Relaxed structures: amorphous Si61P21Na12Ba6 oxide

A learned potential made each cell by melting and quenching, and DFT then relaxed it at 0 K.

A cell of the glass, with its volume free (Ba2Na4O66P8Si21), relaxed in r2SCAN+rVV10:
101
Lattice="11.4373 0 0 0 11.4373 0 0 0 11.4373" pbc="T T T"
O 1.938 0.629 0.021
O 4.986 1.972 0.126
O 0.142 2.654 0.237
O 2.644 2.974 0.426
P 7.222 7.844 0.682
O 7.346 9.382 0.762
O 0.287 9.886 0.763
Si 0.927 8.354 0.894
Si 1.377 1.837 1.011
Na 4.936 10.917 0.994
O 5.928 7.263 1.062
O 9.498 10.91 1.09
Si 4.126 8.014 1.316
O 2.435 8.414 1.297
O 8.43 7.258 1.405
O 3.755 6.338 1.527
O 7.028 0.409 1.602
O 0.145 0.739 1.708
Si 7.957 10.616 1.703
P 10.929 10.834 1.662
O 11.391 7.655 1.969
O 7.38 4.868 2.051
O 10.067 5.359 2.166
O 1.284 5.441 2.281
Si 8.515 5.857 2.391
O 4.695 8.979 2.432
O 3.788 0.571 2.516
Ba 6.312 2.708 2.515
O 1.655 2.3 2.552
Si 2.847 5.67 2.653
Si 11.35 6.196 2.672
O 3.311 4.114 3.13
O 10.845 10.286 3.09
O 8.235 9.968 3.183
P 2.318 3.029 3.726
O 8.527 6.622 3.868
P 4.015 0.618 3.973
O 2.908 6.593 3.964
Na 6.069 8.922 4.196
Si 9.553 10.165 4.171
O 11.132 6.492 4.265
O 8.146 3.183 4.437
O 5.406 0.653 4.502
O 3.253 2.004 4.456
O 1.257 3.544 4.61
Si 9.74 7.152 4.81
O 3.167 10.976 4.764
O 9.815 8.754 4.881
O 9.46 0.004 5.073
Si 3.47 6.913 5.421
Ba 10.334 2.347 5.457
O 3.856 8.481 5.488
O 5.721 3.456 5.591
O 4.807 6.031 5.741
Si 7.377 3.393 5.822
Na 7.29 0.318 5.922
Si 3.371 9.937 5.994
O 9.513 6.707 6.337
O 3.264 4.055 6.376
Si 4.837 4.523 6.4
O 7.509 4.963 6.393
O 6.557 9.421 6.442
O 2.311 6.502 6.496
O 1.95 9.79 6.751
O 7.912 2.336 6.88
Si 2.2 5.009 7.143
O 4.411 10.499 7.109
O 0.697 4.417 7.211
Si 8.623 5.716 7.218
P 5.868 10.029 7.623
O 9.657 4.616 7.832
O 5.204 4.608 7.996
O 6.527 11.205 8.248
Si 11.132 4.913 8.4
O 8 6.616 8.445
Si 1.876 9.594 8.357
O 2.697 5.104 8.696
O 0.025 6.458 8.661
O 5.51 8.954 8.739
O 0.381 9.102 8.709
O 2.943 8.512 8.898
Na 7.73 1.558 8.977
O 2.197 11.03 9.031
Si 4.239 5.132 9.193
O 0.641 1.673 9.414
Si 11.283 7.813 9.51
O 4.657 6.615 9.61
Si 4.366 8.206 9.636
O 3.289 1.966 9.668
O 11.419 4.028 9.717
O 9.661 8.049 9.69
P 8.627 6.87 9.848
Si 2.029 0.919 9.871
O 9.688 2.168 10.005
P 11.067 2.602 10.221
O 4.354 4.112 10.461
O 9.19 5.693 10.498
O 7.423 7.58 10.566
O 0.64 7.676 10.889
P 3.867 2.717 10.957
O 4.349 8.67 11.17

A cell of the glass, with its volume free (Ba2Na5O66P7Si22), relaxed in r2SCAN+rVV10:
102
Lattice="11.5055 0 0 0 11.5055 0 0 0 11.5055" pbc="T T T"
O 0.628 1.51 0.174
Si 7.092 5.67 0.163
O 5.877 8.842 0.492
Na 3.337 3.956 0.707
P 4.328 8.502 0.753
O 10.972 3.769 0.873
O 7.257 11.118 0.916
Ba 2.834 0.448 1.344
O 11.332 6.286 1.64
O 4.461 7.147 1.603
O 5.298 3.649 1.705
O 6.939 6.117 1.703
O 3.769 9.528 1.686
Si 10.783 4.81 2.085
O 0.614 8.669 2.246
Na 11.232 1.518 2.36
Si 7.981 11.27 2.375
O 9.386 0.406 2.469
O 2.542 2.751 2.488
O 9.227 4.683 2.499
Si 5.693 6.672 2.562
P 0.089 7.395 2.798
O 8.019 9.72 2.97
P 5.541 3.912 3.131
O 6.779 0.511 3.297
O 1.263 0.119 3.418
O 0.127 4.405 3.435
O 5.215 5.417 3.498
O 6.145 7.862 3.512
O 7.009 3.654 3.564
O 1.351 6.708 3.596
Na 2.405 9.366 3.596
Na 10.485 9.96 3.597
O 10.404 7.407 3.677
O 4.325 0.055 3.789
Si 8.448 4.374 3.873
Si 3.001 2.99 3.972
O 4.677 3.086 4.114
Si 7.154 8.967 4.094
P 5.705 0.002 4.297
Si 1.173 5.265 4.34
O 2.541 4.466 4.526
O 9.321 3.296 4.723
O 8.173 5.702 4.706
O 6.162 10.091 4.755
Si 1.63 0.538 4.895
O 2.493 1.895 5.076
O 8.143 8.338 5.181
O 5.905 0.842 5.599
O 11.28 9.564 5.699
Si 8.143 6.852 5.831
O 2.097 10.673 5.803
O 0.268 0.581 5.909
O 0.621 5.505 5.885
O 8.696 0.905 5.972
Si 9.019 2.534 6.105
P 0.553 10.582 6.435
Si 7.168 1.186 6.563
O 7.443 2.81 6.595
O 6.745 6.707 6.604
O 9.397 6.669 6.829
O 2.567 6.855 6.904
P 1.366 6.053 7.143
O 10.099 2.969 7.231
O 5.246 8.887 7.423
Si 6.004 7.567 7.779
O 0.31 6.91 7.905
O 0.649 10.489 7.925
O 6.982 0.475 7.991
O 1.568 4.764 8.029
Si 10.226 6.62 8.192
O 4.974 6.466 8.437
Ba 3.051 9.16 8.489
Si 9.893 3.547 8.741
O 4.623 1.04 8.792
O 2.621 2.516 8.78
O 10.192 5.128 8.815
O 7.171 7.77 8.914
O 8.382 3.26 9.129
O 5.915 4.034 9.233
Si 6.108 0.608 9.338
Si 2.274 4.036 9.308
O 9.771 7.732 9.264
Si 5.043 5.362 9.571
Na 0.252 0.303 9.69
P 3.365 1.416 9.67
O 2.549 0.167 9.807
O 10.816 2.739 9.796
O 3.524 4.878 9.843
Si 8.327 7.85 10.002
Si 7.093 3.286 10.066
O 6.028 10.725 10.154
O 6.693 1.744 10.322
O 1.372 3.958 10.643
O 8.184 9.25 10.812
O 3.791 2.073 10.944
O 5.664 5.95 10.944
O 8.247 6.591 11.019
O 3.643 8.271 10.961
Si 0.195 2.934 11.18
O 7.462 4.11 11.415
Si 6.849 9.994 11.36

A cell of the glass, with its volume free (Ba2Na4O68P8Si22), relaxed in r2SCAN+rVV10:
104
Lattice="11.4147 0 0 0 11.4147 0 0 0 11.4147" pbc="T T T"
O 0.263 10.435 0.082
O 7.426 0.537 0.222
P 10.206 10.905 0.332
O 3.555 1.228 0.435
O 5.22 5.61 0.376
O 4.463 10.177 0.352
Si 1.767 4.692 0.509
O 1.058 1.52 0.809
O 3.842 7.688 0.91
P 4.243 6.225 1.266
O 1.048 8.239 1.327
O 0.455 4.566 1.445
O 2.876 5.487 1.383
Si 4.077 11.41 1.379
O 9.906 11.226 1.729
Si 7.042 0.296 1.789
O 5.473 0.569 2.02
O 7.325 10.155 2.149
O 9.703 5.686 2.502
O 3.112 11.042 2.551
O 7.857 1.346 2.698
O 7.752 7.609 2.716
Si 11.259 5.28 2.782
O 4.658 6.357 2.757
Ba 0.732 0.091 2.987
Si 1.163 8.075 2.978
O 0.732 6.525 3.213
Si 6.993 8.977 3.191
O 5.387 8.785 3.289
Si 8.53 6.363 3.398
O 2.752 8.149 3.376
Si 4.252 7.697 3.657
O 0.252 9.119 3.7
O 7.473 5.2 3.841
O 11.339 4.277 4.049
O 10.006 2.1 4.118
Si 8.471 1.572 4.16
Na 4.381 0.676 4.361
O 9.265 6.931 4.747
O 7.562 9.353 4.669
O 1.15 2.081 4.873
O 7.56 2.688 4.888
Si 11.152 2.942 4.896
O 8.531 0.169 4.961
Si 7.426 4.259 5.17
O 4.429 7.219 5.187
Na 10.28 9.626 5.497
O 6.109 11.26 5.56
O 2.579 0.194 5.722
P 7.444 10.617 5.654
O 0.012 0.097 5.821
O 4.419 2.583 5.761
P 1.274 0.858 5.954
O 6.064 4.531 5.994
O 8.73 4.712 6.047
O 1.948 6.835 5.97
Si 9.469 6.147 6.141
O 3.671 4.921 6.312
Si 3.529 6.536 6.329
O 11.08 6.013 6.418
O 10.899 3.183 6.476
P 4.763 3.788 6.563
O 0.173 8.465 6.849
P 0.707 7.111 6.861
O 8.07 10.181 6.925
O 1.343 1.624 7.342
O 8.801 6.969 7.324
Si 0.285 2.776 7.836
O 3.864 7.177 7.752
O 5.048 9.662 7.898
Ba 4.057 0.703 7.954
O 4.928 3.561 8.03
O 6.354 7.278 8.229
O 1.179 6.647 8.277
O 1.146 4.01 8.43
Si 4.98 8.186 8.394
Si 7.853 6.961 8.61
O 10.604 2.311 8.909
Na 7.123 10.225 8.88
Si 0.732 5.379 9.179
O 10.539 5.394 9.289
O 7.968 5.537 9.454
O 8.495 8.165 9.519
O 5.969 0.584 9.637
O 8.091 1.804 9.611
O 2.098 1.39 9.855
Na 5.641 4.492 9.937
O 4.771 8.156 10.017
Si 9.579 2.169 10.125
Si 9.321 5.225 10.346
O 11.226 8.166 10.37
P 6.79 1.48 10.5
O 1.424 5.582 10.611
O 2.349 9.054 10.613
Si 9.63 8.104 10.672
O 10.029 0.727 10.824
O 9.442 3.663 10.871
O 6.25 2.717 11.079
Si 3.876 8.821 11.149
P 2.193 1.776 11.288
O 9.425 6.58 11.315
Si 0.912 8.92 11.31
O 9.35 9.639 11.299
O 2.458 3.356 11.376

A cell of the glass, with its volume free (Ba2Na5O66P7Si22), relaxed in r2SCAN+rVV10:
102
Lattice="11.3431 0 0 0 11.3431 0 0 0 11.3431" pbc="T T T"
Na 5.2 2.134 0.028
P 2.789 3.98 0.233
Na 9.129 5.261 0.193
O 9.589 2.177 0.344
O 7.413 9.66 0.369
O 7.227 1.002 0.669
O 11.064 6.232 0.698
O 10.482 11.006 0.696
O 2.176 5.143 1.009
P 7.734 8.202 0.964
Si 10.441 1.107 1.264
O 2.904 2.838 1.291
Si 6.903 10.914 1.286
O 5.296 10.885 1.385
O 0.529 1.851 1.577
Si 1.013 6.194 1.551
O 2.757 0.3 1.655
O 1.741 7.684 1.758
O 8.924 8.287 1.84
O 6.127 2.964 1.946
O 6.395 8.07 1.869
O 6.204 5.45 2.046
Si 2.022 1.68 2.071
Si 4.047 10.954 2.364
Si 5.635 6.87 2.596
O 4.023 6.828 2.67
O 3.602 9.446 2.698
O 9.725 1.111 2.772
Si 2.921 8.009 2.813
O 7.529 10.84 2.787
P 6.396 4.067 2.869
O 7.99 4.206 3.194
O 0.827 5.772 3.151
Si 8.848 0.021 3.525
O 4.442 0.54 3.659
O 2.187 1.821 3.696
O 9.76 10.007 3.89
O 10.323 7.576 4.005
O 5.68 4.167 4.17
O 5.92 7.047 4.199
Si 11.184 6.184 4.346
O 2.364 7.92 4.322
O 10.18 4.948 4.541
Si 3.339 1.189 4.682
Si 8.623 4.535 4.659
P 9.568 8.722 4.679
Na 3.979 5.33 4.788
O 8.072 8.386 4.802
O 8.447 0.653 4.966
Si 7.075 7.141 5.283
O 7.931 5.798 5.384
O 2.933 11.173 5.497
O 8.489 3.264 5.635
O 3.721 2.366 5.723
O 0.62 6.621 5.703
Si 1.899 7.635 5.826
Si 8.978 1.776 5.992
O 10.131 8.966 6.075
O 10.588 1.739 6.214
O 3.06 6.748 6.527
O 1.675 9.068 6.525
O 6.381 7.503 6.684
Si 2.233 10.558 6.816
O 4.358 4.607 7.092
O 1.155 0.313 7.215
Si 4.338 2.921 7.165
O 8.349 1.413 7.44
O 5.699 2.241 7.517
Si 0.127 1.47 7.561
O 8.618 7.649 7.681
Si 9.693 8.886 7.719
Si 3.445 5.79 7.789
O 8.827 10.288 7.938
O 3.349 10.471 8
O 0.671 2.876 8.117
P 7.109 7.406 8.148
Ba 6.025 11.023 8.08
O 3.216 2.638 8.34
Na 7.211 3.754 8.268
O 2.13 5.048 8.378
Si 9.06 0.429 8.552
O 6.994 6.004 8.626
O 10.918 8.738 8.631
O 10.573 0.863 8.759
Si 1.959 3.51 8.844
O 4.154 6.729 8.895
O 6.613 8.585 8.888
P 3.302 10.465 9.65
O 8.185 0.697 9.842
O 4.017 9.064 9.866
O 4.329 0.158 10.005
O 1.921 10.538 10.141
P 3.628 7.532 10.215
O 2.153 7.412 10.271
O 7.467 3.238 10.475
O 1.758 3.485 10.486
Na 6.05 5.551 10.757
Si 8.132 1.909 11.002
O 4.108 4.202 10.955
Ba 11.32 8.843 11.109
O 4.504 7.126 11.329
O 7.741 7.135 11.265

A cell of the glass, with its volume free (Ba3Na3O64P7Si21), relaxed in r2SCAN+rVV10:
98
Lattice="11.3399 0 0 0 11.3399 0 0 0 11.3399" pbc="T T T"
O 5.194 7.651 0.251
Si 8.331 9.294 0.337
O 6.804 9.845 0.308
O 3.804 2.208 0.537
O 1.109 2.574 0.513
P 4.815 3.408 0.528
O 8.782 5.068 0.503
O 10.732 0.526 0.598
O 4.06 4.703 0.62
O 8.267 7.71 0.745
O 4.183 10.067 0.722
Si 5.481 9.138 0.897
Si 2.578 10.164 0.939
O 8.27 1.008 0.965
O 2.209 0.33 1.344
Si 2.394 1.948 1.378
O 9.249 10.081 1.404
P 9.451 0.317 1.547
O 5.924 3.302 1.527
Ba 1.503 5.345 1.52
O 9.703 3.342 2.013
O 2.024 9.125 2.023
P 9.333 4.8 2.093
O 10.468 5.778 2.235
O 5.794 8.8 2.446
Ba 5.727 5.901 2.526
O 2.35 2.623 2.799
Na 7.638 2.393 2.933
O 8.089 5.072 2.918
O 3.194 6.857 2.894
O 9.812 0.579 2.963
Si 2.628 8.279 3.282
O 3.723 9.303 3.944
Si 5.332 9.178 3.963
O 5.89 1.815 4.25
O 1.326 8.114 4.284
Ba 0.275 1.624 4.462
Na 3.82 2.518 4.469
O 6.086 10.475 4.502
O 5.763 7.804 4.736
Si 5.856 0.601 5.228
O 10.673 3.754 5.299
O 10.448 8.328 5.352
P 0.569 8.858 5.415
O 0.664 10.323 5.365
O 8.073 7.339 5.824
O 4.375 0.443 5.962
O 2.232 2.872 5.977
Si 6.517 7.588 6.162
Si 9.546 7.479 6.43
O 6.928 0.745 6.458
Si 10.757 4.553 6.631
O 3.308 9.475 6.636
O 10.201 6.067 6.717
O 1.119 8.163 6.725
O 5.913 6.291 6.891
O 6.38 8.997 6.947
O 1.026 4.784 7.139
O 3.538 6.91 7.097
P 2.204 3.781 7.151
Si 3.749 10.94 7.181
O 3.503 4.556 7.279
Si 2.653 8.187 7.331
O 2.428 0.306 7.739
O 0.13 1.538 7.663
Si 4.616 5.721 7.755
O 9.475 8.355 7.803
Si 7.478 0.91 7.944
O 9.037 1.243 7.948
O 10.023 3.778 7.894
O 5.663 4.306 8.238
Si 10.189 2.26 8.375
Si 6.152 9.718 8.375
O 4.769 10.55 8.384
Si 1.541 1.392 8.461
O 4.437 2.04 8.504
O 2.031 2.973 8.496
O 7.267 10.84 8.714
O 6.913 2.229 8.773
P 5.51 2.948 8.9
O 2.477 8.43 8.947
O 4.588 6.315 9.304
Si 9.874 8.302 9.354
O 6.164 8.487 9.406
O 0.107 8.71 9.482
O 1.181 0.898 9.955
O 10.36 2.328 10.02
O 9.593 6.83 9.982
Si 5.698 7.115 10.124
P 1.486 8.425 10.132
O 9.034 9.378 10.215
O 7.011 6.19 10.358
O 5.568 3.254 10.471
O 1.836 9.738 10.882
Si 0.126 1.601 10.981
O 1.522 7.206 10.953
Si 8.455 6.432 11.077
Na 8.03 2.93 11.287

A cell of the glass, with its volume free (Ba2Na4O66P8Si21), relaxed in r2SCAN+rVV10:
101
Lattice="11.2754 0 0 0 11.2754 0 0 0 11.2754" pbc="T T T"
Si 3.859 2.817 0.154
Si 2.092 7.383 0.222
O 3.58 7.962 0.231
O 11.137 1.814 0.331
O 4.734 4.138 0.324
Si 1.398 1.617 0.407
O 2.255 3.009 0.353
Si 4.637 9.153 0.467
O 8.793 0.989 0.653
Si 7.294 1.554 0.663
O 1.028 8.412 0.871
O 3.802 10.454 0.895
O 1.998 5.958 1.034
O 9.432 3.485 1.105
O 10.155 9.714 1.091
O 10.14 7.181 1.234
O 4.299 1.723 1.288
Si 9.919 1.932 1.412
O 5.804 6.234 1.542
P 10.884 8.539 1.621
O 5.66 8.776 1.637
O 1.9 0.746 1.672
Si 3.478 0.414 1.842
Si 5.101 4.825 1.756
O 6.96 1.64 2.257
O 3.623 4.801 2.499
P 2.243 5.513 2.499
Si 6.205 7.505 2.533
O 5.982 3.961 2.77
O 10.139 1.474 2.888
O 7.659 7.747 3.027
O 2.631 6.941 3.147
O 11.065 8.499 3.108
O 1.178 4.782 3.156
Ba 8.657 10.299 3.271
O 3.74 0.093 3.396
Si 6.461 2.596 3.452
O 5.066 7.161 3.758
O 6.158 10.805 3.874
O 5.232 1.852 4.26
P 3.664 7.113 4.345
P 4.981 0.253 4.392
Na 9.712 6.87 4.353
O 7.583 2.953 4.578
Na 10.904 1.666 4.89
Na 0.993 9.266 4.919
O 3.519 5.728 5.086
O 3.267 8.308 5.103
O 0.473 7.024 5.628
O 10.703 10.828 5.674
O 4.46 0.005 5.764
O 9.007 8.815 5.856
O 8.101 6.537 6.03
O 6.486 8.598 5.985
Si 7.324 3.315 6.149
O 6.219 4.49 6.207
P 7.744 7.92 6.399
O 1.686 4.033 6.468
Si 2.896 5.161 6.498
O 8.238 11.147 6.542
Si 9.596 10.187 6.585
O 6.668 1.962 6.838
Na 4.384 1.955 6.858
O 8.718 3.575 6.928
P 1.005 7.332 6.979
O 4.055 4.329 7.285
O 2.367 6.478 7.266
O 1.362 8.733 7.315
Ba 4.348 9.004 7.412
O 5.267 6.474 7.524
Si 7.485 0.787 7.615
P 5.542 5.018 7.579
O 10.954 2.768 7.816
Si 1.164 3.381 7.882
O 7.832 8.14 8.003
O 0.067 6.622 8.068
O 2.2 2.131 8.17
O 9.841 9.777 8.165
Si 9.375 2.915 8.269
O 3.549 0.096 8.536
O 8.648 1.486 8.521
O 6.42 11.245 8.539
O 6.178 4.324 8.708
O 1.326 4.471 9.052
Si 8.821 8.882 9.061
P 2.909 1.211 9.224
Si 0.698 5.93 9.403
O 9.257 3.722 9.642
O 3.972 2.148 9.919
O 1.805 6.957 9.979
O 9.47 7.781 10.027
Si 6.559 10.594 10.031
O 7.967 9.837 10.062
O 1.861 0.821 10.289
O 5.368 9.507 10.315
O 10.873 5.691 10.533
Si 8.551 3.963 11.095
Si 9.639 6.589 11.079
O 6.391 0.461 11.164
O 7.21 3.019 11.221
O 8.38 5.579 11.238
